Relaxed structures from a DFT study of the reaction SiMe2(NMe2)2 → SiMe2(NMe2)* + NMe2* (dissociative adsorption) on bare α-Al2O3(0001)

They can include metastable forms and reference structures, such as a clean host or a free molecule. Learned potentials proposed many of the starting structures, and made any amorphous part.

A slab (Al56C6H18N2O84Si), relaxed in r2SCAN+rVV10 with the first 35 atoms held:
167
Lattice="12.5758 0 0 -6.2879 10.891 0 0 0 25" pbc="T T F"
Al 0.001 0 6
Al 8.085 1.556 6
Al 3.594 3.112 6
Al -0.897 4.668 6
Al 7.187 6.224 6
Al 2.696 7.78 6
Al -1.796 9.335 6
O 11.002 0.59 6.137
O 1.299 1.069 6.137
O 3.871 1.453 6.137
O 6.511 2.146 6.137
O 9.383 2.625 6.137
O -0.621 3.009 6.137
O 2.019 3.702 6.137
O 4.892 4.181 6.137
O 7.464 4.565 6.137
O -2.472 5.258 6.137
O 0.401 5.737 6.137
O 2.972 6.121 6.137
O 5.612 6.814 6.137
O -4.091 7.293 6.137
O -1.519 7.677 6.137
O 1.121 8.369 6.137
O 3.994 8.848 6.137
O 6.565 9.233 6.137
O -3.37 9.925 6.137
O -0.498 10.404 6.137
O 2.074 10.789 6.137
Al 5.391 1.038 7.002
Al 0.899 2.594 7.002
Al 8.984 4.149 7.002
Al 4.492 5.705 7.002
Al 0.001 7.261 7.002
Al -4.491 8.817 7.002
Al 3.594 10.373 7.002
Al 2.693 0.517 7.284
Al 10.779 2.076 7.28
Al 6.292 3.633 7.281
Al 1.799 5.19 7.284
Al -2.696 6.74 7.288
Al 5.389 8.298 7.289
Al 0.903 9.851 7.283
O 4.273 0.056 8.286
O 6.786 0.563 8.268
O 9.602 0.929 8.259
O -0.201 1.619 8.274
O 2.313 2.116 8.293
O 5.093 2.488 8.279
O 7.86 3.172 8.271
O 10.392 3.676 8.274
O 0.618 4.05 8.279
O 3.373 4.73 8.286
O 5.886 5.229 8.281
O 8.692 5.603 8.285
O -1.106 6.296 8.276
O 1.405 6.792 8.287
O 4.204 7.153 8.282
O 6.971 7.835 8.299
O -3.094 8.335 8.291
O -0.292 8.725 8.297
O 2.48 9.392 8.279
O 5 9.889 8.282
O -4.781 10.268 8.291
Al 8.103 1.549 9.148
Al 12.569 0.001 9.182
Al 3.602 3.125 9.194
Al -0.898 4.679 9.167
Al 7.178 6.21 9.198
Al 2.704 7.784 9.19
Al -1.813 9.328 9.198
Al 5.393 1.034 9.523
Al 0.908 2.591 9.552
Al 8.981 4.157 9.607
Al 4.491 5.715 9.582
Al 0.005 7.275 9.582
Al -4.504 8.8 9.59
Al 3.596 10.367 9.609
O 8.361 0.111 10.43
O 11.193 0.485 10.447
O 9.188 2.516 10.412
O -2.274 5.159 10.448
O 1.117 0.996 10.502
O 3.927 1.63 10.518
O 6.64 2.019 10.477
O -0.577 3.21 10.468
O 2.185 3.571 10.499
O 4.697 4.097 10.483
O 7.456 4.781 10.463
O 0.225 5.666 10.484
O 2.993 6.329 10.496
O 5.768 6.692 10.514
O 8.3 7.188 10.52
O -1.498 7.886 10.503
O 1.294 8.268 10.5
O 3.808 8.74 10.471
O 6.573 9.434 10.506
O -3.217 9.788 10.494
O -0.692 10.355 10.516
Al 10.758 2.079 11.429
Al 2.678 0.497 11.514
Al 6.302 3.639 11.487
Al 1.803 5.212 11.491
Al -2.706 6.689 11.518
Al 5.371 8.313 11.513
Al 0.941 9.869 11.497
Al 8.094 1.561 11.704
Al -0.908 4.673 11.741
Al 3.603 3.119 11.798
Al 7.216 6.184 11.803
Al 2.712 7.835 11.789
Al -1.803 9.307 11.794
Al 6.237 10.885 11.775
Al 5.374 1.02 12.301
Al 0.897 2.602 12.499
O -2.02 3.555 12.533
O 6.966 0.458 12.566
O 9.599 1.18 12.56
O -0.416 1.538 12.612
O 2.471 1.998 12.616
O 5.131 2.684 12.604
O 7.691 3.076 12.562
O 0.619 4.268 12.605
O 3.192 4.646 12.63
O -1.291 6.182 12.644
O 1.596 6.696 12.635
O -2.925 8.191 12.649
O -0.263 8.924 12.636
O 2.333 9.361 12.648
O 5.099 9.813 12.643
O -4.805 10.468 12.639
O -2.209 10.842 12.612
O 6.067 5.104 12.655
Al 4.495 5.718 12.666
O 8.726 5.693 12.664
Al 0.009 7.261 12.679
O 4.214 7.381 12.66
O 6.783 7.729 12.651
Al -4.497 8.81 12.692
Al 9.011 4.023 13.085
Al 3.568 10.471 13.114
H 6.642 2.035 14.595
H 11.716 1.092 14.769
H 6.817 0.349 15.015
H -1.254 3.227 14.967
N 9.21 3.383 15.017
N 9.838 0.153 15.065
H -1.855 4.871 15.064
H 5.52 10.274 15.142
H 7.193 4.04 15.259
C 11.289 0.309 15.394
C 7.042 1.359 15.352
C -2.012 3.853 15.431
H 8.415 5.31 15.365
H 3.565 8.963 15.414
Si 8.849 1.648 15.591
C 8.182 4.279 15.647
H 1.977 9.706 15.601
C 3.039 9.842 15.796
H 6.529 1.544 16.3
H 11.431 0.523 16.455
H -1.91 3.849 16.52
H 8.187 4.213 16.737
H 3.223 9.914 16.87
C 9.221 1.734 17.43
H 10.271 1.864 17.69
H 8.871 0.819 17.913
H 8.667 2.552 17.89

A slab (Al56C6H18N2O84Si), relaxed in r2SCAN+rVV10 with the first 35 atoms held:
167
Lattice="12.5758 0 0 -6.2879 10.891 0 0 0 25" pbc="T T F"
Al 0.001 0 6
Al 8.085 1.556 6
Al 3.594 3.112 6
Al -0.897 4.668 6
Al 7.187 6.224 6
Al 2.696 7.78 6
Al -1.796 9.335 6
O 11.002 0.59 6.137
O 1.299 1.069 6.137
O 3.871 1.453 6.137
O 6.511 2.146 6.137
O 9.383 2.625 6.137
O -0.621 3.009 6.137
O 2.019 3.702 6.137
O 4.892 4.181 6.137
O 7.464 4.565 6.137
O -2.472 5.258 6.137
O 0.401 5.737 6.137
O 2.972 6.121 6.137
O 5.612 6.814 6.137
O -4.091 7.293 6.137
O -1.519 7.677 6.137
O 1.121 8.369 6.137
O 3.994 8.848 6.137
O 6.565 9.233 6.137
O -3.37 9.925 6.137
O -0.498 10.404 6.137
O 2.074 10.789 6.137
Al 5.391 1.038 7.002
Al 0.899 2.594 7.002
Al 8.984 4.149 7.002
Al 4.492 5.705 7.002
Al 0.001 7.261 7.002
Al -4.491 8.817 7.002
Al 3.594 10.373 7.002
Al 2.694 0.52 7.283
Al 10.78 2.073 7.283
Al 6.289 3.63 7.283
Al 1.798 5.186 7.283
Al -2.694 6.742 7.284
Al 5.389 8.301 7.283
Al 0.902 9.854 7.284
O 4.275 0.061 8.285
O 6.785 0.563 8.277
O 9.593 0.936 8.277
O -0.21 1.624 8.274
O 2.304 2.117 8.281
O 5.1 2.492 8.283
O 7.868 3.173 8.284
O 10.383 3.675 8.28
O 0.613 4.05 8.282
O 3.381 4.73 8.279
O 5.896 5.227 8.284
O 8.695 5.603 8.284
O -1.112 6.285 8.286
O 1.404 6.785 8.285
O 4.207 7.151 8.276
O 6.973 7.839 8.284
O -3.087 8.339 8.285
O -0.288 8.714 8.285
O 2.478 9.396 8.278
O 4.999 9.894 8.277
O -4.779 10.266 8.28
Al -0.003 0.007 9.172
Al 8.085 1.548 9.175
Al 3.59 3.116 9.176
Al -0.897 4.664 9.177
Al 7.186 6.223 9.182
Al 2.705 7.783 9.175
Al -1.796 9.335 9.183
Al 5.39 1.039 9.573
Al 0.899 2.593 9.59
Al 8.983 4.147 9.575
Al 4.492 5.707 9.575
Al 0.007 7.262 9.576
Al -4.496 8.819 9.574
Al 3.595 10.371 9.61
O 11.192 0.485 10.446
O 3.81 8.733 10.45
O 8.357 0.118 10.452
O 1.116 0.971 10.468
O 3.887 1.657 10.485
O 6.671 2.029 10.488
O 9.197 2.537 10.48
O -0.614 3.223 10.47
O 2.197 3.591 10.472
O 4.707 4.097 10.486
O 7.483 4.769 10.486
O -2.306 5.141 10.485
O 0.218 5.651 10.492
O 2.992 6.319 10.488
O 5.781 6.696 10.489
O 8.298 7.208 10.488
O -1.496 7.883 10.49
O 1.291 8.254 10.485
O 6.583 9.433 10.487
O -3.205 9.805 10.487
O -0.683 10.321 10.493
Al 2.679 0.522 11.472
Al 10.776 2.051 11.464
Al 6.292 3.625 11.481
Al 1.801 5.185 11.483
Al -2.692 6.741 11.483
Al 5.37 8.323 11.485
Al 0.934 9.862 11.483
Al 12.547 0 11.753
Al 8.108 1.535 11.759
Al 3.585 3.113 11.757
Al -0.894 4.654 11.759
Al 7.181 6.232 11.767
Al 2.708 7.808 11.757
Al -1.786 9.339 11.769
O 6.971 0.448 12.631
Al 5.388 1.04 12.649
O 9.619 1.116 12.605
O -0.408 1.531 12.603
O 2.466 2.005 12.615
O 5.107 2.702 12.621
O 7.688 3.065 12.624
O -2.019 3.551 12.624
O 0.623 4.241 12.633
O 3.187 4.631 12.63
O 6.073 5.111 12.625
O 8.704 5.815 12.625
O -1.296 6.183 12.622
O 1.59 6.681 12.627
O 4.216 7.365 12.629
O 6.777 7.755 12.632
O -2.912 8.229 12.623
O -0.261 8.926 12.633
O 2.337 9.337 12.596
O 5.138 9.796 12.607
O -4.784 10.488 12.628
O -2.207 10.861 12.624
Al 8.978 4.151 12.683
Al 4.492 5.7 12.664
Al 0.004 7.258 12.673
Al -4.493 8.823 12.668
Al 0.893 2.583 12.837
Al 3.607 10.389 13.127
H 10.198 2.541 14.662
H 1.372 1.577 14.756
H 1.476 9.697 14.815
H 3.236 8.205 14.891
H 7.963 0.52 15.13
H -0.097 2.611 15.055
H 4.909 8.714 15.054
N 3.485 10.292 15.11
H -4.943 10.171 15.317
C 3.899 8.89 15.421
C 2.025 10.421 15.417
C 0.553 1.827 15.457
C 10.013 2.309 15.714
N -0.198 0.63 15.76
H 8.939 2.366 15.899
Si 10.698 0.636 16.102
C -5.604 10.435 16.151
H 1.053 2.246 16.343
H 10.495 3.069 16.335
H 6.407 9.547 16.432
H 3.832 8.694 16.495
H 1.835 10.245 16.479
H -4.971 10.716 17.005
C 10.438 0.159 17.892
H 9.392 0.033 18.175
H 4.685 10.14 18.171
H 10.846 0.967 18.505

A slab (Al56C6H18N2O84Si), relaxed in r2SCAN+rVV10 with the first 35 atoms held:
167
Lattice="12.5758 0 0 -6.2879 10.891 0 0 0 25" pbc="T T F"
Al 0.001 0 6
Al 8.085 1.556 6
Al 3.594 3.112 6
Al -0.897 4.668 6
Al 7.187 6.224 6
Al 2.696 7.78 6
Al -1.796 9.335 6
O 11.002 0.59 6.137
O 1.299 1.069 6.137
O 3.871 1.453 6.137
O 6.511 2.146 6.137
O 9.383 2.625 6.137
O -0.621 3.009 6.137
O 2.019 3.702 6.137
O 4.892 4.181 6.137
O 7.464 4.565 6.137
O -2.472 5.258 6.137
O 0.401 5.737 6.137
O 2.972 6.121 6.137
O 5.612 6.814 6.137
O -4.091 7.293 6.137
O -1.519 7.677 6.137
O 1.121 8.369 6.137
O 3.994 8.848 6.137
O 6.565 9.233 6.137
O -3.37 9.925 6.137
O -0.498 10.404 6.137
O 2.074 10.789 6.137
Al 5.391 1.038 7.002
Al 0.899 2.594 7.002
Al 8.984 4.149 7.002
Al 4.492 5.705 7.002
Al 0.001 7.261 7.002
Al -4.491 8.817 7.002
Al 3.594 10.373 7.002
Al 2.696 0.519 7.284
Al 10.779 2.073 7.283
Al 6.288 3.629 7.283
Al 1.798 5.187 7.284
Al -2.694 6.743 7.284
Al 5.389 8.3 7.284
Al 0.901 9.854 7.284
O 4.273 0.062 8.283
O 6.785 0.562 8.273
O 9.595 0.937 8.275
O -0.21 1.623 8.277
O 2.299 2.118 8.28
O 5.1 2.492 8.281
O 7.872 3.176 8.278
O 10.388 3.675 8.283
O 0.612 4.049 8.284
O 3.379 4.726 8.285
O 5.896 5.226 8.285
O 8.696 5.604 8.285
O -1.113 6.285 8.284
O 1.405 6.783 8.284
O 4.206 7.149 8.277
O 6.972 7.84 8.285
O -3.089 8.341 8.285
O -0.288 8.71 8.281
O 2.478 9.395 8.277
O 4.997 9.894 8.279
O -4.781 10.271 8.285
Al 12.569 0.007 9.177
Al 8.082 1.55 9.165
Al 3.592 3.106 9.179
Al -0.896 4.668 9.182
Al 7.186 6.223 9.182
Al 2.703 7.782 9.176
Al -1.792 9.338 9.177
Al 5.392 1.037 9.591
Al 0.898 2.593 9.575
Al 8.985 4.146 9.575
Al 4.492 5.703 9.575
Al 0.005 7.263 9.575
Al -4.495 8.821 9.575
Al 3.594 10.373 9.611
O 8.358 0.115 10.444
O 11.193 0.489 10.452
O 1.114 0.988 10.49
O 3.878 1.663 10.474
O 6.687 2.039 10.465
O 9.203 2.538 10.479
O -0.602 3.214 10.49
O 2.185 3.583 10.487
O 4.708 4.091 10.49
O 7.485 4.77 10.485
O -2.304 5.14 10.487
O 0.216 5.652 10.486
O 2.992 6.318 10.488
O 5.778 6.694 10.489
O 8.296 7.21 10.489
O -1.499 7.88 10.487
O 1.288 8.252 10.486
O 3.805 8.733 10.45
O 6.579 9.437 10.486
O -3.206 9.809 10.488
O -0.684 10.305 10.473
Al 2.691 0.52 11.48
Al 10.769 2.05 11.483
Al 6.294 3.614 11.474
Al 1.803 5.191 11.483
Al -2.693 6.745 11.482
Al 5.365 8.322 11.482
Al 0.924 9.866 11.477
Al 8.102 1.535 11.735
Al 3.601 3.098 11.764
Al -0.899 4.663 11.766
Al 7.179 6.229 11.766
Al 2.704 7.812 11.761
Al -1.784 9.344 11.757
Al 6.252 10.885 11.761
O 6.972 0.452 12.603
O 9.606 1.116 12.603
O -0.405 1.522 12.636
O 2.479 1.997 12.63
O 5.121 2.681 12.63
O 7.69 3.064 12.618
O -2.017 3.552 12.628
O 0.624 4.258 12.625
O 3.192 4.623 12.625
O 6.073 5.103 12.624
O 8.704 5.815 12.624
O -1.297 6.192 12.623
O 1.589 6.682 12.626
O 4.215 7.362 12.627
O 6.773 7.755 12.63
O -2.908 8.233 12.621
O -0.27 8.932 12.636
O 2.316 9.333 12.605
O 5.112 9.795 12.597
O -4.787 10.48 12.626
O -2.195 10.863 12.621
Al 0.901 2.593 12.662
Al 8.983 4.152 12.683
Al 4.492 5.697 12.657
Al 0.006 7.265 12.673
Al -4.491 8.818 12.67
Al 5.4 1.026 12.837
Al 3.573 10.389 13.128
H 8.433 2.323 14.649
H 5.379 0.101 14.818
H 4.433 8.372 14.827
H 5.794 10.253 14.866
H 6.399 1.595 15.02
H 11.453 0.981 15.136
H 2.698 8.457 15.108
N 3.697 10.332 15.116
C 3.659 8.868 15.415
C 5.07 10.831 15.44
C 6.055 0.67 15.489
C 8.864 2.169 15.64
H 9.894 2.527 15.614
H -0.035 8.845 15.56
N 0.872 10.717 15.879
Si 8.763 0.384 16.109
H 5.424 0.951 16.345
H 8.312 2.774 16.364
C 0.408 9.433 16.374
H 3.835 8.683 16.478
H 5.279 10.722 16.507
H 1.227 8.858 16.805
H -0.355 9.561 17.153
C 9.255 0.125 17.897
H 10.189 0.63 18.148
H 3.066 9.97 18.191
H 8.47 0.561 18.52

A slab (Al56C6H18N2O84Si), relaxed in r2SCAN+rVV10 with the first 35 atoms held:
167
Lattice="12.5758 0 0 -6.2879 10.891 0 0 0 25" pbc="T T F"
Al 0.001 0 6
Al 8.085 1.556 6
Al 3.594 3.112 6
Al -0.897 4.668 6
Al 7.187 6.224 6
Al 2.696 7.78 6
Al -1.796 9.335 6
O 11.002 0.59 6.137
O 1.299 1.069 6.137
O 3.871 1.453 6.137
O 6.511 2.146 6.137
O 9.383 2.625 6.137
O -0.621 3.009 6.137
O 2.019 3.702 6.137
O 4.892 4.181 6.137
O 7.464 4.565 6.137
O -2.472 5.258 6.137
O 0.401 5.737 6.137
O 2.972 6.121 6.137
O 5.612 6.814 6.137
O -4.091 7.293 6.137
O -1.519 7.677 6.137
O 1.121 8.369 6.137
O 3.994 8.848 6.137
O 6.565 9.233 6.137
O -3.37 9.925 6.137
O -0.498 10.404 6.137
O 2.074 10.788 6.137
Al 5.39 1.038 7.002
Al 0.899 2.594 7.002
Al 8.984 4.149 7.002
Al 4.492 5.705 7.002
Al 0.001 7.261 7.002
Al -4.49 8.817 7.002
Al 3.594 10.373 7.002
Al 2.696 0.519 7.284
Al 10.779 2.077 7.284
Al 6.291 3.631 7.284
Al 1.797 5.187 7.284
Al -2.695 6.74 7.284
Al 5.391 8.297 7.283
Al 0.899 9.854 7.283
O 4.277 0.063 8.284
O 6.794 0.561 8.283
O 9.595 0.927 8.276
O -0.214 1.616 8.284
O 2.301 2.117 8.284
O 5.101 2.49 8.284
O 7.868 3.173 8.277
O 10.387 3.671 8.278
O 0.61 4.047 8.283
O 3.376 4.729 8.284
O 5.887 5.231 8.276
O 8.696 5.604 8.278
O -1.107 6.29 8.277
O 1.405 6.785 8.283
O 4.202 7.159 8.283
O 6.971 7.84 8.282
O -3.087 8.342 8.283
O -0.286 8.715 8.284
O 2.48 9.395 8.283
O 4.997 9.895 8.284
O -4.778 10.269 8.284
Al 0.001 0 9.179
Al 8.092 1.56 9.173
Al 3.593 3.113 9.181
Al -0.904 4.672 9.176
Al 7.186 6.216 9.173
Al 2.696 7.779 9.179
Al -1.794 9.336 9.18
Al 5.395 1.041 9.579
Al 0.894 2.596 9.579
Al 8.983 4.151 9.612
Al 4.494 5.704 9.577
Al 0 7.259 9.577
Al -4.49 8.812 9.577
Al 3.594 10.374 9.576
O 7.456 4.782 10.449
O 8.382 0.099 10.484
O 11.168 0.473 10.487
O 1.112 0.98 10.482
O 3.888 1.66 10.485
O 6.683 2.034 10.48
O 9.199 2.511 10.452
O -0.608 3.215 10.482
O 2.186 3.584 10.485
O 4.706 4.093 10.488
O -2.279 5.153 10.451
O 0.219 5.651 10.485
O 2.989 6.326 10.485
O 5.777 6.699 10.484
O 8.301 7.203 10.479
O -1.502 7.881 10.487
O 1.29 8.253 10.484
O 3.808 8.762 10.485
O 6.583 9.436 10.483
O -3.201 9.807 10.486
O -0.683 10.317 10.482
Al 2.696 0.52 11.48
Al 10.76 2.1 11.477
Al 6.319 3.637 11.484
Al 1.787 5.184 11.48
Al -2.703 6.713 11.478
Al 5.397 8.291 11.48
Al 0.901 9.863 11.476
Al -0.003 0.006 11.759
Al 8.095 1.59 11.752
Al 3.602 3.113 11.764
Al -0.93 4.661 11.761
Al 7.208 6.199 11.753
Al 2.695 7.78 11.763
Al -1.798 9.328 11.764
O 6.976 0.461 12.615
O 9.603 1.145 12.635
O -0.407 1.531 12.62
O 2.477 2.004 12.624
O 5.122 2.701 12.632
O 7.712 3.105 12.611
O -2.055 3.568 12.61
O 0.605 4.256 12.627
O 3.187 4.633 12.625
O 6.069 5.115 12.627
O 8.718 5.768 12.591
O -1.299 6.192 12.628
O 1.579 6.669 12.625
O 4.216 7.369 12.624
O 6.794 7.73 12.624
O -2.916 8.216 12.631
O -0.274 8.928 12.624
O 2.291 9.303 12.624
O 5.176 9.78 12.624
O -4.769 10.479 12.622
O -2.196 10.857 12.623
Al 5.393 1.037 12.715
Al 0.899 2.598 12.711
Al 4.489 5.706 12.683
Al 0.002 7.264 12.686
Al -4.492 8.815 12.699
Al 3.596 10.37 12.677
Al 8.983 4.148 13.137
H 10.948 1.959 14.604
H 7.943 1.296 14.663
H -2.769 6.241 14.848
H 7.495 5.852 14.898
H 6.821 4.237 15.1
N 8.945 4.324 15.105
H -1.605 4.962 15.185
C 7.611 4.909 15.433
C -2.592 5.343 15.442
C 7.86 1.623 15.701
C 10.901 2.175 15.674
H 6.859 2.037 15.832
H -0.866 2.87 15.906
Si 9.22 2.812 16.113
H 11.094 1.25 16.224
H 7.943 0.741 16.342
H 7.534 5.089 16.509
H -2.637 5.586 16.507
N 9.147 3.222 17.78
H 7.088 2.846 17.975
H -1.381 3.667 17.954
C 10.283 3.688 18.55
C 7.927 3.218 18.562
H 7.67 4.226 18.918
H -2.439 4.717 18.908
H 8.032 2.576 19.446
H 10.443 3.055 19.433

A slab (Al56C6H18N2O84Si), relaxed in r2SCAN+rVV10 with the first 35 atoms held:
167
Lattice="12.5758 0 0 -6.2879 10.891 0 0 0 25" pbc="T T F"
Al 0.001 0 6
Al 8.085 1.556 6
Al 3.594 3.112 6
Al -0.897 4.668 6
Al 7.187 6.224 6
Al 2.696 7.78 6
Al -1.796 9.335 6
O 11.002 0.59 6.137
O 1.299 1.069 6.137
O 3.871 1.453 6.137
O 6.511 2.146 6.137
O 9.383 2.625 6.137
O -0.621 3.009 6.137
O 2.019 3.702 6.137
O 4.892 4.181 6.137
O 7.464 4.565 6.137
O -2.472 5.258 6.137
O 0.401 5.737 6.137
O 2.972 6.121 6.137
O 5.612 6.814 6.137
O -4.091 7.293 6.137
O -1.519 7.677 6.137
O 1.121 8.369 6.137
O 3.994 8.848 6.137
O 6.565 9.233 6.137
O -3.37 9.925 6.137
O -0.498 10.404 6.137
O 2.074 10.789 6.137
Al 5.391 1.038 7.002
Al 0.899 2.594 7.002
Al 8.984 4.149 7.002
Al 4.492 5.705 7.002
Al 0.001 7.261 7.002
Al -4.491 8.817 7.002
Al 3.594 10.373 7.002
Al 2.7 0.52 7.28
Al 10.787 2.082 7.281
Al 6.284 3.637 7.282
Al 1.796 5.184 7.285
Al -2.696 6.74 7.288
Al 5.393 8.29 7.288
Al 0.891 9.851 7.282
O 4.286 0.054 8.279
O 6.815 0.549 8.297
O 9.582 0.928 8.288
O -0.234 1.589 8.292
O 2.299 2.107 8.278
O 5.105 2.484 8.275
O 7.866 3.186 8.274
O 10.374 3.668 8.273
O 0.609 4.043 8.262
O 3.383 4.741 8.273
O 5.886 5.238 8.276
O 8.69 5.604 8.281
O -1.112 6.29 8.271
O 1.399 6.787 8.277
O 4.196 7.182 8.298
O 6.969 7.84 8.286
O -3.091 8.332 8.287
O -0.289 8.714 8.282
O 2.481 9.401 8.296
O 4.997 9.914 8.3
O -4.76 10.254 8.266
Al 8.081 1.603 9.151
Al 3.595 3.12 9.176
Al -0.899 4.672 9.16
Al 7.178 6.216 9.188
Al 2.668 7.765 9.201
Al -1.801 9.325 9.185
Al -6.221 10.861 9.17
Al 3.589 10.374 9.497
Al 5.378 1.021 9.581
Al 0.911 2.593 9.611
Al 8.986 4.166 9.62
Al 4.487 5.715 9.595
Al -0.013 7.257 9.591
Al -4.489 8.792 9.6
O 1.061 0.939 10.446
O 6.691 2.019 10.439
O -0.621 3.235 10.397
O 2.216 3.605 10.427
O 3.884 1.644 10.471
O 9.197 2.49 10.474
O 4.708 4.091 10.472
O 7.451 4.776 10.46
O -2.286 5.159 10.452
O 0.214 5.65 10.468
O 2.98 6.352 10.488
O 5.779 6.707 10.493
O 8.296 7.182 10.499
O -1.518 7.875 10.492
O 1.282 8.253 10.481
O 3.803 8.838 10.542
O 6.568 9.444 10.47
O -3.21 9.804 10.484
O -0.685 10.297 10.485
O 8.47 0.07 10.622
O 11.002 0.458 10.641
Al 10.868 2.174 11.412
Al 2.654 0.532 11.487
Al 6.27 3.646 11.468
Al 1.768 5.15 11.487
Al -2.708 6.694 11.503
Al 5.415 8.298 11.526
Al 0.865 9.82 11.533
Al 8.018 1.595 11.722
Al -0.889 4.658 11.747
Al 0 0.04 11.831
Al 3.536 3.098 11.757
Al 7.202 6.19 11.784
Al 2.672 7.764 11.813
Al -1.825 9.314 11.764
Al 3.583 10.362 12.086
O 2.399 1.998 12.542
O 10.519 3.552 12.531
O 6.905 0.468 12.576
O -0.39 1.598 12.585
O 5.088 2.7 12.609
O 7.67 3.095 12.569
O 0.613 4.204 12.555
O 3.178 4.631 12.618
O 6.056 5.106 12.641
O 8.707 5.735 12.649
O -1.31 6.162 12.645
O 1.553 6.654 12.646
O 4.213 7.352 12.63
O 6.797 7.726 12.648
O -2.928 8.195 12.639
O 2.295 9.323 12.609
O 5.136 9.798 12.607
O -4.779 10.461 12.65
O -2.235 10.833 12.63
Al 5.323 1.037 12.728
O -0.305 8.9 12.652
Al 4.478 5.693 12.763
Al -0.021 7.239 12.784
Al -4.493 8.806 12.789
O 9.482 1.113 12.873
Al 8.983 4.093 13.086
Al 0.913 2.622 13.246
Si 9.377 1.43 14.541
N 9.147 3.263 14.859
H 1.594 10.44 14.876
H 7.031 3.301 15.033
H 4.837 10.728 15
H 6.954 1.027 15.116
N 1.042 2.738 15.058
H -1.335 3.6 15.061
H 0.819 4.816 15.125
H 1.572 0.717 15.239
H -0.806 1.473 15.207
C 7.92 0.559 15.291
C 10.898 0.838 15.379
C 7.905 3.582 15.618
C 10.316 3.85 15.578
H -2.371 4.937 15.611
C 1.214 3.998 15.734
C 1.665 1.659 15.787
H 7.871 4.661 15.789
H 2.277 4.228 15.933
H 2.745 1.835 15.953
H 8.075 0.492 16.371
H 10.719 0.767 16.456
H 7.885 3.079 16.587
H 10.372 3.471 16.601
H 0.703 4.019 16.714
H 1.212 1.512 16.782
